Relaxed surfaces of Pb3MoO6 (C2/c)

Miller indices refer to the conventional cell with roughly a = 13.3 Å, b = 8.1 Å, c = 15.0 Å, beta = 114.9°. A slab's termination, or an adsorbate's site, needn't be the most stable one. Unless it was free, the lattice is the bulk crystal's, which may come from another functional.

A (001) slab (4 Mo, 24 O and 12 Pb atoms), relaxed in r2SCAN:
40
Lattice="7.7238 0 0 -3.4845 6.8931 0 0 0 26.9682" pbc="T T F"
O 1.744 5.272 7.393
O 3.699 3.425 8.314
Pb 4.084 1.145 8.567
Pb -1.973 4.417 8.621
Pb 0.131 1.141 8.747
Mo 2.288 4.611 8.867
O 1.206 3.226 9.293
O 3.927 5.727 9.346
O 5.936 2.163 9.386
O 1.493 5.852 10.067
O 2.819 1.005 10.398
O -1.701 4.742 10.899
O 0.333 1.17 10.973
O 3.143 3.593 11.179
Mo 1.948 2.291 11.507
Pb 4.097 5.758 11.632
Pb 6.175 2.543 11.704
Pb 0.102 5.772 11.81
O 0.558 3.479 11.997
O 2.355 1.617 13.059
O 5.435 4.473 13.909
O 0.184 3.709 14.971
Pb 2.436 4.337 15.158
Pb 4.106 1.002 15.336
Pb 0.299 1.407 15.264
Mo -1.503 4.414 15.461
O -0.881 6.068 15.789
O 5.948 2.467 15.996
O 2.33 2.263 16.069
O 4.679 4.611 16.57
O 1.88 5.614 16.901
O 4.154 0.837 17.622
O 0.068 1.022 17.582
O -0.334 4.174 17.675
Mo 0.414 5.764 18.101
Pb 6.013 2.273 18.221
Pb 2.163 1.873 18.347
Pb 4.234 5.803 18.401
O -1.281 6.488 18.655
O 1.249 5.577 19.575
